Relaxed structures: P-62m TaN(11-20) on F-43m AlSb(100)

3 cells of TaN(11-20) on 4 of AlSb(100), with [1-100] along [01-1]; the film is strained by +0.1% and −3.1% in the plane and +1.4% along its normal. The learned potential PET-MAD placed the film on the substrate, for up to three pairs of terminations. DFT then relaxed up to 6 Å on each side of the interface, with the rest of the substrate held and the rest of the film rigid, and the same atoms of each slab alone.

The strained slab of P-62m TaN(11-20) alone (45 N and 45 Ta atoms), relaxed in r2SCAN+rVV10:
90
Lattice="0 8.7189 0 -8.7189 0 0 0 0 25.6" pbc="T T F"
N -8.277 4.028 6.998
N -5.37 4.028 6.998
N -2.464 4.028 6.998
N -8.277 7.384 6.997
N -5.37 7.384 6.997
N -2.464 7.384 6.997
N -8.277 1.346 7.39
N -5.37 1.346 7.39
N -2.464 1.346 7.39
Ta -6.824 2.847 7.856
Ta -3.917 2.847 7.856
Ta -1.011 2.847 7.856
Ta -6.824 8.565 7.856
Ta -3.917 8.565 7.856
Ta -1.011 8.565 7.856
Ta -8.277 5.706 7.953
Ta -5.37 5.706 7.953
Ta -2.464 5.706 7.953
N -8.277 3.05 9.534
N -5.37 3.05 9.533
N -2.464 3.05 9.533
N -8.277 8.363 9.533
N -5.37 8.363 9.533
N -2.464 8.363 9.533
N -8.277 5.706 10.016
N -5.37 5.706 10.016
N -2.464 5.706 10.016
Ta -8.277 1.347 10.588
Ta -5.37 1.347 10.588
Ta -2.464 1.347 10.588
Ta -6.824 4.236 10.564
Ta -3.917 4.236 10.564
Ta -1.011 4.236 10.564
Ta -6.824 7.177 10.564
Ta -3.917 7.177 10.564
Ta -1.011 7.177 10.564
N -8.277 3.996 12.144
N -5.371 3.996 12.144
N -2.464 3.996 12.144
N -8.277 7.416 12.145
N -5.371 7.416 12.145
N -2.464 7.416 12.145
N -8.277 1.348 12.636
N -5.37 1.348 12.636
N -2.464 1.348 12.636
Ta -6.824 2.808 13.199
Ta -3.917 2.808 13.199
Ta -1.011 2.808 13.199
Ta -8.277 5.706 13.223
Ta -5.37 5.706 13.223
Ta -2.464 5.706 13.223
Ta -6.824 8.606 13.199
Ta -3.917 8.606 13.199
Ta -1.011 8.606 13.199
N -8.275 2.989 14.828
N -5.369 2.989 14.828
N -2.463 2.989 14.828
N -8.276 8.428 14.826
N -5.37 8.428 14.826
N -2.463 8.428 14.826
N -8.276 5.712 15.223
N -5.369 5.712 15.223
N -2.463 5.712 15.223
Ta -6.822 4.254 15.786
Ta -3.916 4.254 15.786
Ta -1.01 4.254 15.786
Ta -6.822 7.168 15.786
Ta -3.915 7.168 15.786
Ta -1.009 7.168 15.786
Ta -8.275 1.35 15.996
Ta -5.369 1.35 15.996
Ta -2.463 1.35 15.996
N -8.276 4.164 17.387
N -5.37 4.164 17.387
N -2.464 4.164 17.387
N -8.273 7.266 17.388
N -5.367 7.266 17.388
N -2.46 7.266 17.388
N -8.274 1.355 18.324
N -5.367 1.355 18.324
N -2.461 1.355 18.324
Ta -6.823 2.864 18.33
Ta -3.916 2.864 18.33
Ta -1.01 2.864 18.33
Ta -6.82 8.568 18.326
Ta -3.914 8.568 18.326
Ta -1.008 8.568 18.326
Ta -8.274 5.714 18.643
Ta -5.368 5.714 18.643
Ta -2.462 5.714 18.643

The interface (32 Al, 45 N, 32 Sb and 45 Ta atoms), relaxed in r2SCAN+rVV10:
154
Lattice="0 8.7189 0 -8.7189 0 0 0 0 50.4" pbc="T T F"
Sb -2.444 0.012 7.145
Sb -6.804 4.372 7.145
Sb -6.259 0.012 7.151
Sb -1.899 4.371 7.151
Al -8.712 0.039 7.883
Al -4.352 4.399 7.883
Al -6.523 2.194 8.731
Al -2.176 2.189 8.732
Al -6.535 6.549 8.732
Al -2.163 6.553 8.731
Sb -8.709 2.143 10.323
Sb -4.35 2.217 10.329
Sb -4.349 6.503 10.323
Sb -8.709 6.577 10.329
Al -4.359 0 11.861
Al 0 0 11.861
Al -4.359 4.359 11.861
Al 0 4.359 11.861
Sb -6.539 0 13.402
Sb -2.18 0 13.402
Sb -6.539 4.359 13.402
Sb -2.18 4.359 13.402
Al -6.539 2.18 14.944
Al -2.18 2.18 14.944
Al -6.539 6.539 14.944
Al -2.18 6.539 14.944
Sb -4.359 2.18 16.485
Sb 0 2.18 16.485
Sb -4.359 6.539 16.485
Sb 0 6.539 16.485
Al -4.359 0 18.026
Al 0 0 18.026
Al -4.359 4.359 18.026
Al 0 4.359 18.026
Sb -6.539 0 19.567
Sb -2.18 0 19.567
Sb -6.539 4.359 19.567
Sb -2.18 4.359 19.567
Al -6.539 2.18 21.109
Al -2.18 2.18 21.109
Al -6.539 6.539 21.109
Al -2.18 6.539 21.109
Sb -4.359 2.18 22.65
Sb 0 2.18 22.65
Sb -4.359 6.539 22.65
Sb 0 6.539 22.65
Al -4.359 0 24.191
Al 0 0 24.191
Al -4.359 4.359 24.191
Al 0 4.359 24.191
Sb -6.547 4.377 25.726
Sb -2.17 4.375 25.716
Sb -6.522 8.699 25.717
Sb -2.196 8.7 25.711
Al -6.521 2.176 27.241
Al -2.191 2.179 27.228
Al -6.5 6.542 27.321
Al -2.209 6.538 27.304
Sb -0.003 1.615 28.667
Sb -4.349 2.626 28.73
Sb -0.004 6.522 28.832
Sb -4.343 6.637 28.905
Al -8.716 3.99 29.732
Al -4.312 0.398 30.136
N -5.675 0.358 31.535
N -2.933 0.359 31.527
N -8.659 0.386 31.641
N -8.659 3.812 31.569
N -5.782 3.764 31.642
N -2.817 3.764 31.638
N -2.833 6.428 32.05
N -8.659 6.449 32.069
N -5.769 6.428 32.053
Ta -4.3 4.912 32.508
Ta -7.21 7.935 32.511
Ta -1.393 7.936 32.506
Ta -8.661 2.066 32.589
Ta -5.745 2.077 32.589
Ta -2.855 2.077 32.585
Ta -7.183 4.971 32.573
Ta -1.419 4.972 32.574
Ta -4.301 7.852 32.62
N -8.66 4.713 34.167
N -5.75 4.72 34.183
N -2.851 4.721 34.182
N -8.661 8.16 34.173
N -5.768 8.162 34.165
N -2.833 8.163 34.163
N -8.66 2.076 34.634
N -5.754 2.079 34.637
N -2.846 2.079 34.635
Ta -7.208 0.612 35.194
Ta -4.3 0.618 35.199
Ta -1.393 0.612 35.193
Ta -7.207 3.541 35.203
Ta -4.3 3.547 35.193
Ta -1.393 3.541 35.202
Ta -8.66 6.439 35.208
Ta -5.755 6.441 35.212
Ta -2.845 6.441 35.212
N -8.66 0.367 36.775
N -5.753 0.367 36.775
N -2.847 0.367 36.775
N -8.66 3.788 36.776
N -5.753 3.788 36.776
N -2.847 3.788 36.776
N -8.66 6.438 37.268
N -5.753 6.438 37.268
N -2.847 6.438 37.268
Ta -7.206 4.977 37.831
Ta -4.3 4.977 37.831
Ta -1.394 4.977 37.831
Ta -7.207 7.898 37.831
Ta -4.3 7.898 37.831
Ta -1.394 7.898 37.831
Ta -8.659 2.077 37.855
Ta -5.753 2.077 37.855
Ta -2.847 2.077 37.855
N -8.659 4.799 39.458
N -5.753 4.799 39.458
N -2.846 4.799 39.458
N -8.658 8.079 39.46
N -5.752 8.079 39.46
N -2.846 8.079 39.46
N -8.659 2.083 39.855
N -5.752 2.083 39.855
N -2.846 2.083 39.855
Ta -7.205 0.625 40.417
Ta -4.299 0.625 40.417
Ta -1.392 0.625 40.417
Ta -7.204 3.54 40.417
Ta -4.298 3.54 40.417
Ta -1.392 3.54 40.417
Ta -8.658 6.44 40.627
Ta -5.752 6.44 40.627
Ta -2.845 6.44 40.627
N -8.659 0.535 42.019
N -5.753 0.535 42.019
N -2.846 0.535 42.019
N -8.656 3.637 42.02
N -5.749 3.637 42.02
N -2.843 3.637 42.02
Ta -7.203 4.939 42.957
Ta -4.297 4.939 42.957
Ta -1.39 4.939 42.957
N -8.656 6.445 42.955
N -5.75 6.445 42.955
N -2.844 6.445 42.955
Ta -7.205 7.954 42.962
Ta -4.299 7.954 42.962
Ta -1.393 7.954 42.962
Ta -8.657 2.085 43.275
Ta -5.751 2.085 43.275
Ta -2.845 2.085 43.275
